Relaxed structures from a DFT study of V on Al's site paired with one Al vacancy in Al3V (I4/mmm)

They can include metastable forms and reference structures, such as a clean host or a free molecule. Learned potentials proposed many of the starting structures, and made any amorphous part.

A periodic cell (Al79V28), relaxed in r2SCAN:
107
Lattice="0 -11.2342 0 -11.2342 0 0 5.6171 -5.6171 -12.3617" pbc="T T T"
V -5.617 -13.104 -12.356
V -1.872 -13.106 -12.35
Al -3.745 -11.234 -12.354
V -5.617 -9.365 -12.356
V -1.872 -9.363 -12.35
Al -0.001 -11.234 -12.349
Al -5.619 -14.976 -10.313
Al -1.874 -14.977 -10.304
Al 1.874 -14.977 -10.31
Al -3.743 -13.109 -10.294
Al -0.002 -13.11 -10.291
Al 3.743 -13.109 -10.3
Al -5.617 -11.234 -10.292
Al -1.875 -11.234 -10.282
Al 1.872 -11.235 -10.289
Al -3.743 -9.36 -10.294
Al -0.002 -9.358 -10.291
Al 3.743 -9.36 -10.3
Al -5.619 -7.493 -10.313
Al -1.874 -7.492 -10.304
Al 1.874 -7.492 -10.31
Al -3.745 -5.617 -10.315
Al 0 -5.617 -10.312
Al 3.743 -5.617 -10.322
V 3.745 -14.98 -8.254
V 3.745 -7.488 -8.254
Al -5.618 -5.617 -8.255
Al 1.873 -5.617 -8.25
V -3.747 -14.977 -8.242
Al -5.615 -13.104 -8.226
Al -1.868 -13.101 -8.198
Al 1.865 -13.1 -8.21
V -7.485 -11.234 -8.232
V -3.744 -11.234 -8.218
V -0.009 -11.234 -8.2
Al -5.615 -9.365 -8.226
Al -1.868 -9.368 -8.198
Al 1.865 -9.369 -8.21
V -3.747 -7.492 -8.242
V 0 -7.487 -8.248
Al -1.873 -5.617 -8.243
V 0 -3.748 -8.248
Al -7.497 -13.104 -6.175
Al -7.497 -9.365 -6.175
Al -5.622 -7.486 -6.187
Al -1.87 -7.481 -6.178
Al 1.872 -7.485 -6.181
Al -7.491 -5.617 -6.193
Al -3.75 -5.617 -6.19
Al 0.004 -5.617 -6.185
Al -1.871 -3.753 -6.178
Al -5.622 -3.748 -6.187
Al 1.872 -3.749 -6.181
Al -3.743 -13.105 -6.136
Al 0.005 -13.097 -6.113
Al -5.614 -11.234 -6.132
Al -1.831 -11.234 -6.058
Al 1.832 -11.234 -6.098
Al -3.743 -9.363 -6.136
Al 0.005 -9.372 -6.113
Al -7.529 -11.235 -4.121
V -3.705 -11.234 -4.122
V -5.624 -9.35 -4.121
V -9.315 -9.307 -4.121
V -1.923 -9.303 -4.121
Al -7.49 -7.476 -4.121
Al -3.756 -7.464 -4.121
Al 0.006 -7.505 -4.121
V -5.621 -5.617 -4.121
V -1.868 -5.617 -4.121
V 1.869 -5.617 -4.121
Al -7.49 -3.758 -4.121
Al -3.756 -3.77 -4.121
Al 0.006 -3.729 -4.121
V -9.315 -1.927 -4.121
V -5.624 -1.885 -4.121
V -1.922 -1.932 -4.121
Al -1.831 -11.234 -2.184
Al -9.402 -11.234 -2.144
Al -5.614 -11.234 -2.11
Al -7.496 -9.366 -2.068
Al -3.743 -9.364 -2.107
Al 0.005 -9.373 -2.129
Al -9.362 -7.485 -2.061
Al -5.622 -7.486 -2.055
Al -1.871 -7.481 -2.064
Al -3.75 -5.617 -2.052
Al 0.004 -5.617 -2.057
Al -1.871 -3.753 -2.064
Al -9.362 -3.749 -2.061
Al -5.622 -3.748 -2.055
Al -7.496 -1.869 -2.068
Al -3.743 -1.871 -2.107
Al 0.005 -1.862 -2.13
Al -7.491 -5.617 -2.05
V -7.485 -11.234 -0.01
V -3.744 -11.234 -0.024
V -0.009 -11.234 -0.043
Al -9.37 -9.369 -0.032
Al -5.615 -9.365 -0.016
Al -1.868 -9.368 -0.044
V -3.747 -7.492 -0.001
Al -1.873 -5.617 0.001
V -3.747 -3.742 -0.001
Al -9.37 -1.865 -0.032
Al -5.616 -1.87 -0.017
Al -1.868 -1.867 -0.044

A periodic cell (Al79V28), relaxed in r2SCAN:
107
Lattice="0 -11.2342 0 -11.2342 0 0 5.6171 -5.6171 -12.3617" pbc="T T T"
V -1.871 -13.106 -12.358
V -5.617 -9.36 -12.358
V -1.874 -9.363 -12.35
Al -5.619 -14.98 -10.313
Al -1.873 -14.979 -10.303
Al 1.873 -14.982 -10.307
Al -3.744 -13.107 -10.307
Al -0.001 -13.107 -10.303
Al 3.744 -13.108 -10.313
Al -5.618 -11.233 -10.306
Al -1.876 -11.233 -10.297
Al 1.874 -11.232 -10.303
Al -3.744 -9.365 -10.297
Al -0.002 -9.362 -10.292
Al 3.744 -9.362 -10.303
Al -5.618 -7.49 -10.303
Al -1.873 -7.491 -10.292
Al 1.873 -7.49 -10.298
Al -3.743 -5.615 -10.303
Al -0.001 -5.616 -10.298
Al 3.741 -5.616 -10.308
V 3.743 -14.98 -8.255
V -3.746 -14.973 -8.241
V 0 -14.977 -8.247
Al -5.617 -13.106 -8.241
Al -1.874 -13.105 -8.23
Al 1.873 -13.106 -8.24
V -7.484 -11.235 -8.241
V -3.747 -11.236 -8.23
V -0.004 -11.235 -8.236
Al -5.616 -9.363 -8.23
Al -1.869 -9.358 -8.201
Al 1.866 -9.355 -8.213
V -3.746 -7.494 -8.236
V -0.002 -7.491 -8.218
V 3.746 -7.489 -8.247
Al -5.617 -5.616 -8.24
Al -1.866 -5.623 -8.213
Al 1.863 -5.626 -8.218
Al -7.495 -13.113 -6.186
Al -3.747 -13.107 -6.151
Al 0.007 -13.107 -6.179
Al -5.618 -11.236 -6.151
Al 1.874 -11.233 -6.177
Al -7.492 -9.353 -6.176
Al -5.618 -7.482 -6.179
Al -7.496 -5.623 -6.181
Al -3.743 -5.615 -6.177
Al 1.867 -3.751 -6.181
Al -5.624 -3.75 -6.186
Al -1.864 -3.747 -6.176
Al -1.869 -11.236 -6.144
Al -3.747 -9.358 -6.144
Al 0.003 -9.336 -6.113
Al -1.847 -7.486 -6.113
Al 1.841 -7.489 -6.106
Al 0 -5.648 -6.106
V -1.853 -13.1 -4.122
Al -7.481 -11.244 -4.122
V -3.752 -11.241 -4.122
Al 0.019 -11.209 -4.122
V -9.306 -9.413 -4.122
V -1.924 -9.414 -4.122
V -5.611 -9.342 -4.122
Al -7.52 -7.483 -4.122
Al -3.72 -7.47 -4.121
V -9.316 -5.571 -4.122
V -5.618 -5.62 -4.122
V -1.923 -5.561 -4.122
Al 0.006 -3.775 -4.122
Al -7.493 -3.748 -4.122
Al -3.755 -3.736 -4.122
V -5.641 -1.896 -4.122
V 1.87 -1.873 -4.122
Al -9.36 -11.233 -2.066
Al -5.618 -11.236 -2.092
Al -1.869 -11.236 -2.1
Al -7.492 -9.354 -2.067
Al -3.747 -9.358 -2.099
Al 0.003 -9.336 -2.131
Al -9.393 -7.489 -2.137
Al -5.618 -7.482 -2.064
Al -1.847 -7.486 -2.131
Al -7.496 -5.623 -2.062
Al -3.743 -5.615 -2.066
Al 0 -5.648 -2.137
Al -9.368 -3.751 -2.062
Al -5.624 -3.75 -2.057
Al -1.864 -3.747 -2.067
Al -7.495 -1.879 -2.057
Al -3.747 -1.873 -2.092
Al 0.007 -1.873 -2.064
V -3.747 -11.236 -0.013
V -0.005 -11.235 -0.007
Al -9.368 -9.355 -0.031
Al -5.616 -9.363 -0.013
Al -1.869 -9.358 -0.042
V -3.746 -7.494 -0.007
V -0.002 -7.491 -0.026
Al -9.371 -5.626 -0.025
Al -5.617 -5.617 -0.003
Al -1.866 -5.623 -0.031
V -3.746 -3.739 -0.002
Al -9.362 -1.872 -0.003
Al -5.617 -1.872 -0.002
Al -1.874 -1.871 -0.014
V -7.484 0 -0.002

A periodic cell (Al79V28), relaxed in r2SCAN:
107
Lattice="0 -11.2342 0 -11.2342 0 0 5.6171 -5.6171 -12.3617" pbc="T T T"
V -5.616 -13.108 -12.355
V -1.927 -13.054 -12.354
Al -3.753 -11.227 -12.351
V -5.617 -9.364 -12.355
V -1.873 -9.364 -12.355
Al -1.844 -14.979 -10.379
Al 1.843 -14.98 -10.387
Al -0.002 -13.137 -10.379
Al -0.001 -5.59 -10.387
Al -5.619 -14.978 -10.306
Al -3.745 -13.11 -10.299
Al 3.744 -13.112 -10.307
Al -5.619 -11.234 -10.288
Al -1.871 -11.236 -10.299
Al 1.868 -11.236 -10.307
Al -3.746 -9.362 -10.288
Al -0.003 -9.361 -10.305
Al 3.745 -9.361 -10.296
Al -5.62 -7.491 -10.296
Al -1.869 -7.49 -10.307
Al 1.867 -7.489 -10.317
Al -3.745 -5.615 -10.307
Al 3.743 -5.614 -10.317
V 0 -14.981 -8.277
Al -1.868 -13.113 -8.261
Al 1.865 -13.114 -8.273
Al -1.867 -5.611 -8.273
Al 1.864 -5.611 -8.285
V 3.744 -14.98 -8.249
Al -5.617 -13.106 -8.231
V -7.485 -11.234 -8.228
V -3.748 -11.233 -8.214
V -0.006 -11.233 -8.234
Al -5.618 -9.363 -8.219
Al -1.875 -9.364 -8.231
Al 1.871 -9.363 -8.244
V -3.747 -7.496 -8.228
V 0 -7.491 -8.249
V 3.743 -7.489 -8.243
Al -5.618 -5.618 -8.244
V -3.748 -3.741 -8.234
Al -7.496 -13.11 -6.18
Al 0.003 -13.11 -6.191
Al 1.874 -11.237 -6.18
Al -7.497 -9.358 -6.169
Al 0.003 -9.359 -6.179
Al -5.623 -7.484 -6.169
Al -1.871 -7.484 -6.179
Al 1.873 -7.484 -6.187
Al -7.496 -5.62 -6.187
Al -3.744 -5.62 -6.18
Al 0.003 -5.619 -6.198
Al -5.622 -3.75 -6.179
Al -1.871 -3.75 -6.191
Al 1.873 -3.749 -6.198
Al -3.745 -13.106 -6.141
Al -5.619 -11.235 -6.131
Al -1.875 -11.236 -6.141
Al -3.746 -9.362 -6.131
V 1.871 -13.108 -4.127
Al -7.484 -11.228 -4.089
V -3.752 -11.229 -4.09
Al 0.003 -11.235 -4.119
V 1.87 -9.363 -4.12
V -5.635 -9.346 -4.093
V -1.856 -9.348 -4.118
Al -7.492 -7.489 -4.089
Al -3.753 -7.497 -4.089
Al 0.007 -7.482 -4.119
V -5.618 -5.616 -4.12
V -1.872 -5.618 -4.127
V 1.871 -5.617 -4.128
Al -7.498 -3.754 -4.119
Al 0.008 -3.754 -4.132
Al -3.746 -3.749 -4.12
V -5.632 -1.89 -4.118
V -1.857 -1.89 -4.125
Al -9.362 -11.232 -2.057
Al -1.869 -11.234 -2.095
Al 0.004 -9.357 -2.058
Al -1.869 -7.487 -2.057
Al -3.749 -5.619 -2.057
Al 0.004 -5.618 -2.061
Al -9.363 -3.75 -2.061
Al -5.623 -3.751 -2.058
Al -1.867 -3.752 -2.068
Al -7.494 -1.878 -2.056
Al -3.747 -1.878 -2.095
Al 0.005 -1.879 -2.068
Al -5.621 -11.211 -2.027
Al -7.465 -9.359 -1.984
Al -3.771 -9.36 -2.027
Al -9.361 -7.49 -2.05
Al -5.622 -7.515 -1.984
Al -7.491 -5.619 -2.05
V -0.005 -11.232 -0.009
Al -9.337 -9.362 0
Al -1.899 -9.364 -0.014
V -3.696 -7.445 -0.008
Al -5.618 -5.643 0.001
Al -1.866 -5.611 0
V -3.748 -3.742 -0.009
Al -9.37 -1.88 0
Al -1.868 -1.879 -0.014
Al -5.617 -1.847 -0.014
V -7.536 -0.051 -0.009
V -3.698 -0.049 -0.032

A periodic cell (Al79V28), relaxed in r2SCAN:
107
Lattice="0 -11.2342 0 -11.2342 0 0 5.6171 -5.6171 -12.3617" pbc="T T T"
V -5.614 -13.104 -12.354
Al -3.743 -11.234 -12.355
V -5.614 -9.364 -12.354
Al -5.614 -14.977 -10.295
Al -1.871 -14.967 -10.295
Al 1.871 -14.98 -10.305
Al -3.746 -13.1 -10.296
Al 0.004 -13.103 -10.307
Al 3.748 -13.109 -10.296
Al -5.619 -11.234 -10.295
Al -1.871 -11.234 -10.304
Al 1.875 -11.234 -10.306
Al -3.746 -9.368 -10.296
Al 0.004 -9.365 -10.307
Al 3.748 -9.36 -10.296
Al -5.614 -7.491 -10.295
Al -1.871 -7.501 -10.295
Al 1.871 -7.488 -10.305
Al -3.738 -5.617 -10.301
Al -0.005 -5.617 -10.308
Al 3.747 -5.617 -10.3
V -0.006 -14.976 -8.255
V -3.778 -11.234 -8.272
V 0.047 -11.234 -8.3
V -0.006 -7.492 -8.255
V -3.734 -14.965 -8.237
V 3.747 -14.976 -8.244
Al -5.606 -13.1 -8.213
Al 1.87 -13.107 -8.231
Al -1.867 -13.041 -8.217
V -7.486 -11.234 -8.231
Al -5.607 -9.369 -8.213
Al -1.867 -9.427 -8.217
Al 1.87 -9.361 -8.231
V -3.734 -7.503 -8.237
V 3.747 -7.492 -8.244
Al -5.609 -5.617 -8.224
Al -1.872 -5.617 -8.24
Al 1.868 -5.617 -8.235
Al -7.494 -13.099 -6.177
Al -0.117 -12.996 -6.185
Al 1.844 -11.234 -6.178
Al -0.117 -9.472 -6.185
Al -7.494 -9.369 -6.177
Al -5.584 -7.527 -6.178
Al -1.868 -7.499 -6.185
Al 1.833 -7.526 -6.186
Al -7.493 -5.617 -6.186
Al -3.741 -5.617 -6.183
Al 0.001 -5.617 -6.189
Al -5.584 -3.707 -6.178
Al -1.868 -3.735 -6.185
Al 1.834 -3.708 -6.186
Al -3.603 -12.977 -6.134
Al -5.586 -11.234 -6.125
Al -3.603 -9.492 -6.134
Al -0.11 -11.234 -4.167
V 1.855 -13.095 -4.117
Al -7.502 -11.234 -4.125
V -3.681 -11.234 -4.092
V -5.63 -9.356 -4.116
V 1.855 -9.374 -4.117
V -1.869 -9.294 -4.064
Al -7.501 -7.49 -4.139
Al -3.747 -7.491 -4.137
Al 0.004 -7.485 -4.131
V -5.616 -5.617 -4.126
V -1.873 -5.617 -4.123
V 1.869 -5.617 -4.125
Al -7.501 -3.744 -4.139
Al -3.747 -3.743 -4.137
Al 0.004 -3.748 -4.131
V -5.63 -1.877 -4.115
V -1.869 -1.94 -4.064
Al -9.383 -11.234 -2.077
Al -5.613 -11.234 -2.106
Al -1.867 -11.234 -2.081
Al -7.497 -9.366 -2.066
Al -3.74 -9.35 -2.093
Al -0.001 -9.352 -2.062
Al -9.361 -7.489 -2.061
Al -5.626 -7.488 -2.068
Al -1.871 -7.479 -2.057
Al -7.494 -5.617 -2.067
Al -3.75 -5.617 -2.066
Al 0.006 -5.617 -2.058
Al -1.871 -3.755 -2.057
Al -9.361 -3.745 -2.061
Al -5.626 -3.746 -2.068
Al -7.497 -1.868 -2.066
Al -3.74 -1.884 -2.093
Al -0.001 -1.882 -2.062
V -7.486 -11.234 -0.008
V -3.744 -11.234 -0.015
Al -9.362 -9.364 -0.003
Al -5.618 -9.363 -0.013
Al -1.872 -9.36 -0.007
V -7.492 -7.49 -0.006
V -3.746 -7.494 -0.007
Al -5.619 -5.617 -0.006
Al -1.873 -5.617 0.001
V -7.492 -3.743 -0.006
V -3.746 -3.74 -0.007
Al -9.362 -1.87 -0.003
Al -5.618 -1.871 -0.013
Al -1.872 -1.874 -0.007
V -0.006 0 -0.001

A periodic cell (Al79V28), relaxed in r2SCAN:
107
Lattice="0 -11.2342 0 -11.2342 0 0 5.6171 -5.6171 -12.3617" pbc="T T T"
Al -3.744 -14.979 -12.357
V -1.872 -13.103 -12.356
Al -3.747 -11.233 -12.359
V -1.872 -9.364 -12.356
Al -3.744 -7.487 -12.357
V 5.613 -5.616 -12.354
V -1.872 -5.616 -12.349
Al -5.623 -14.977 -10.296
Al -1.871 -14.98 -10.294
Al 1.874 -14.966 -10.296
Al -3.736 -13.117 -10.294
Al -0.016 -13.111 -10.303
Al 3.747 -13.1 -10.302
Al -5.618 -11.233 -10.298
Al -1.878 -11.233 -10.313
Al 1.869 -11.233 -10.302
Al -0.016 -9.355 -10.303
Al 3.747 -9.366 -10.302
Al -3.736 -9.35 -10.294
Al -5.623 -7.49 -10.296
Al -1.871 -7.486 -10.294
Al 1.874 -7.501 -10.296
Al -3.748 -5.616 -10.295
Al 0.008 -5.616 -10.303
Al 3.738 -5.616 -10.303
V 0.016 -14.977 -8.255
V -7.447 -11.233 -8.299
V 0.016 -7.489 -8.255
V 3.735 -14.969 -8.247
Al -5.625 -13.107 -8.218
Al -1.868 -13.098 -8.182
Al 1.874 -13.044 -8.22
V -3.717 -11.233 -8.183
V -0.084 -11.233 -8.237
Al -5.625 -9.359 -8.218
Al -1.868 -9.368 -8.182
Al 1.874 -9.422 -8.22
V -3.751 -7.486 -8.244
V 3.735 -7.497 -8.247
Al -5.627 -5.616 -8.228
Al -1.867 -5.616 -8.24
Al 1.876 -5.616 -8.244
V -3.751 -3.746 -8.244
Al -3.744 -13.087 -6.181
Al -7.632 -12.979 -6.173
Al 0.126 -12.994 -6.178
Al -5.661 -11.233 -6.161
V -1.822 -11.233 -6.158
Al -7.632 -9.487 -6.173
Al 0.126 -9.472 -6.178
Al -3.744 -9.379 -6.181
Al -5.66 -7.535 -6.181
Al -1.838 -7.514 -6.203
Al 1.873 -7.507 -6.186
Al -7.494 -5.616 -6.184
Al -3.757 -5.616 -6.19
Al 0.012 -5.616 -6.193
Al -5.66 -3.697 -6.181
Al -1.838 -3.718 -6.203
Al 1.873 -3.725 -6.186
V -1.857 -13.05 -4.185
Al -3.748 -11.233 -4.168
Al 0.097 -11.233 -4.193
V -1.857 -9.416 -4.184
Al -3.751 -7.499 -4.152
Al -3.751 -3.733 -4.152
V -5.636 -13.099 -4.109
Al -7.579 -11.233 -4.133
V -5.636 -9.367 -4.109
Al -7.49 -7.487 -4.128
Al 0.003 -7.488 -4.141
V -5.615 -5.616 -4.127
V -1.874 -5.616 -4.135
V 1.869 -5.616 -4.123
Al -7.49 -3.745 -4.128
Al 0.003 -3.744 -4.141
V -9.356 -9.292 -4.042
V -9.357 -1.94 -4.042
Al -9.36 -11.233 -2.051
Al -5.638 -11.233 -2.074
Al -1.859 -11.233 -2.061
Al -7.498 -9.354 -2.055
Al -3.759 -9.382 -2.066
Al 0.018 -9.367 -2.06
Al -9.364 -7.48 -2.054
Al -5.614 -7.49 -2.066
Al -1.875 -7.491 -2.071
Al -7.486 -5.616 -2.06
Al -3.747 -5.616 -2.078
Al -0.003 -5.616 -2.067
Al -9.364 -3.752 -2.054
Al -5.614 -3.742 -2.066
Al -1.875 -3.741 -2.071
Al -7.498 -1.878 -2.055
Al 0.018 -1.865 -2.06
Al -3.758 -1.85 -2.066
V -3.744 -11.233 -0.006
Al -5.62 -9.364 -0.001
Al -1.873 -9.362 -0.002
V -3.743 -7.491 -0.015
V -0.005 -7.487 -0.001
Al -5.615 -5.616 -0.002
Al -1.875 -5.616 -0.004
V -3.743 -3.742 -0.015
V -0.005 -3.745 -0.001
Al -5.62 -1.869 -0.001
Al -1.873 -1.87 -0.002

A periodic cell (Al79V28), relaxed in r2SCAN:
107
Lattice="0 -11.2342 0 -11.2342 0 0 5.6171 -5.6171 -12.3617" pbc="T T T"
V -1.875 -13.103 -12.354
Al -3.749 -11.234 -12.354
V -1.875 -9.366 -12.354
Al -5.623 -14.977 -10.305
Al -1.871 -14.977 -10.3
Al 1.872 -14.974 -10.312
Al -3.737 -13.118 -10.291
Al -0.014 -13.114 -10.297
Al 3.744 -13.109 -10.299
Al -5.619 -11.234 -10.285
Al -1.878 -11.234 -10.296
Al 1.872 -11.234 -10.295
Al -3.736 -9.35 -10.291
Al -0.014 -9.354 -10.297
Al 3.744 -9.36 -10.299
Al -5.623 -7.491 -10.305
Al -1.87 -7.491 -10.3
Al 1.872 -7.495 -10.312
Al -3.747 -5.617 -10.307
Al 0 -5.617 -10.317
Al 3.741 -5.617 -10.316
V 0.003 -14.981 -8.254
V -3.751 -7.48 -8.25
V 0.003 -7.487 -8.254
Al -1.871 -5.617 -8.256
Al 1.871 -5.617 -8.255
V -3.752 -3.754 -8.25
V 3.739 -14.977 -8.248
Al -5.615 -13.108 -8.21
Al -1.885 -13.091 -8.162
Al 1.867 -13.105 -8.227
V -7.488 -11.234 -8.235
V -3.728 -11.234 -8.172
V -0.035 -11.234 -8.186
Al -5.615 -9.36 -8.21
Al -1.885 -9.377 -8.162
Al 1.867 -9.364 -8.227
V 3.739 -7.491 -8.248
Al -5.624 -5.617 -8.246
Al -7.48 -13.104 -6.17
Al -0.015 -13.085 -6.173
Al 1.892 -11.234 -6.158
Al -7.48 -9.365 -6.17
Al -0.016 -9.383 -6.173
Al -5.621 -7.482 -6.178
Al -1.869 -7.476 -6.197
Al 1.868 -7.5 -6.187
Al -7.501 -5.617 -6.188
Al -3.75 -5.617 -6.188
Al 0.011 -5.617 -6.196
Al -5.621 -3.752 -6.178
Al -1.869 -3.759 -6.197
Al 1.868 -3.734 -6.187
Al -3.752 -13.115 -6.132
Al -5.565 -11.234 -6.082
V -1.948 -11.234 -6.059
Al -3.752 -9.354 -6.132
V -1.831 -13.098 -4.189
Al -0.009 -11.234 -4.152
V -1.831 -9.37 -4.189
Al -7.451 -11.234 -4.112
V -9.351 -9.36 -4.114
V -5.662 -9.306 -4.116
Al -7.496 -7.479 -4.12
Al -3.751 -7.507 -4.127
Al 0.005 -7.489 -4.136
V -5.615 -5.617 -4.123
V -1.875 -5.617 -4.13
V 1.866 -5.617 -4.123
Al -7.496 -3.755 -4.12
Al -3.751 -3.728 -4.127
Al 0.005 -3.745 -4.136
V -9.351 -1.874 -4.114
V -5.662 -1.929 -4.116
Al -9.352 -11.234 -2.067
Al -5.591 -11.234 -2.129
Al -1.901 -11.234 -2.132
Al -7.486 -9.36 -2.066
Al -3.753 -9.388 -2.13
Al 0.01 -9.38 -2.067
Al -9.366 -7.488 -2.058
Al -5.616 -7.486 -2.067
Al -1.874 -7.489 -2.07
Al -7.493 -5.617 -2.054
Al -3.746 -5.617 -2.067
Al 0 -5.617 -2.065
Al -9.366 -3.746 -2.058
Al -5.616 -3.748 -2.067
Al -1.874 -3.746 -2.07
Al -7.486 -1.874 -2.066
Al 0.01 -1.854 -2.067
Al -3.753 -1.846 -2.13
V -7.488 -11.234 -0.004
V -3.743 -11.234 -0.035
V 0 -11.234 -0.005
Al -9.359 -9.364 -0.004
Al -5.612 -9.366 -0.03
Al -1.88 -9.369 -0.032
V -3.742 -7.485 -0.002
V -0.004 -7.49 0
Al -5.619 -5.617 -0.001
Al -1.872 -5.617 -0.002
V -3.742 -3.749 -0.002
V -0.004 -3.744 0
Al -9.359 -1.87 -0.004
Al -5.612 -1.868 -0.03
Al -1.88 -1.865 -0.032

A periodic cell (Al79V28), relaxed in r2SCAN:
107
Lattice="0 -11.2342 0 -11.2342 0 0 5.6171 -5.6171 -12.3617" pbc="T T T"
Al -0.001 -14.98 -12.353
Al 3.745 -14.977 -12.355
V -1.872 -13.105 -12.36
Al 3.745 -7.492 -12.359
V 1.874 -13.103 -12.349
V 1.874 -5.619 -12.35
Al -5.621 -14.977 -10.298
Al -1.87 -14.981 -10.292
Al 1.873 -14.974 -10.288
Al -3.731 -13.122 -10.305
Al -0.01 -13.109 -10.29
Al 3.743 -13.104 -10.289
Al -5.609 -11.243 -10.301
Al -1.877 -11.242 -10.325
Al 1.876 -11.228 -10.297
Al -3.738 -9.354 -10.315
Al -0.011 -9.354 -10.3
Al 3.757 -9.363 -10.291
Al -5.612 -7.485 -10.305
Al -1.876 -7.482 -10.312
Al 1.877 -7.495 -10.298
Al -3.746 -5.615 -10.309
Al 0.004 -5.62 -10.298
Al 3.742 -5.618 -10.296
V -3.712 -11.286 -8.259
Al -1.924 -9.363 -8.252
V 0.006 -7.49 -8.261
V -3.75 -7.446 -8.305
V -7.489 -14.974 -8.235
V -0.006 -14.976 -8.238
Al -5.615 -13.112 -8.219
Al -1.881 -13.085 -8.177
Al 1.867 -13.095 -8.208
V -7.47 -11.224 -8.241
V -0.045 -11.208 -8.195
Al -5.555 -9.361 -8.229
Al 1.876 -9.361 -8.231
V -7.482 -7.5 -8.246
Al -5.62 -5.621 -8.233
Al -1.873 -5.63 -8.24
Al 1.873 -5.62 -8.224
V -3.748 -3.755 -8.246
Al -7.44 -13.069 -6.174
Al -3.736 -13.092 -6.174
Al -0.071 -13.036 -6.182
Al 1.894 -11.227 -6.168
Al -5.455 -11.098 -6.16
V -2.083 -11.023 -6.182
Al -7.455 -9.363 -6.181
Al -0.015 -9.37 -6.19
Al -2.009 -7.652 -6.203
Al -5.507 -7.6 -6.182
Al 1.875 -7.501 -6.184
Al -7.455 -5.651 -6.182
Al -3.744 -5.652 -6.183
Al -0.038 -5.667 -6.189
Al -1.879 -3.767 -6.196
Al -5.606 -3.748 -6.179
Al 1.861 -3.734 -6.182
V -1.899 -13.061 -4.168
Al -0.022 -11.226 -4.186
Al -0.012 -3.74 -4.155
V 1.869 -13.101 -4.125
Al -7.477 -11.234 -4.124
Al -3.744 -11.183 -4.111
V -9.352 -9.359 -4.118
V -5.661 -9.357 -4.058
V -1.821 -9.395 -4.105
Al -3.745 -7.552 -4.134
Al -7.486 -7.487 -4.131
Al 0.005 -7.492 -4.145
V -5.607 -5.625 -4.117
V -1.882 -5.636 -4.123
V 1.867 -5.617 -4.128
Al -7.486 -3.746 -4.139
Al -3.745 -3.749 -4.132
V -5.617 -1.879 -4.102
Al -9.36 -11.237 -2.072
Al -5.625 -11.231 -2.051
Al -7.492 -9.361 -2.054
Al 0.015 -9.375 -2.059
Al -9.364 -7.486 -2.066
Al -5.622 -7.495 -2.058
Al -1.864 -7.498 -2.062
Al -7.489 -5.615 -2.067
Al -3.744 -5.63 -2.072
Al -0.003 -5.616 -2.074
Al -9.367 -3.745 -2.076
Al -5.611 -3.749 -2.066
Al -1.878 -3.748 -2.067
Al -7.487 -1.877 -2.066
Al -3.753 -1.861 -2.063
Al 0.003 -1.863 -2.073
Al -1.865 -11.229 -2.038
Al -3.753 -9.368 -2.048
Al -9.359 -9.365 -0.001
V 0 -7.49 -0.001
Al -9.364 -5.617 -0.009
Al -5.615 -5.618 -0.004
Al -1.871 -5.619 -0.001
V -7.487 -3.746 -0.014
V -3.741 -3.749 -0.001
V -0.003 -3.746 -0.014
Al -9.361 -1.871 -0.01
Al -5.616 -1.873 -0.001
V -7.489 -0.001 -0.001
V -0.002 -0.001 -0.004
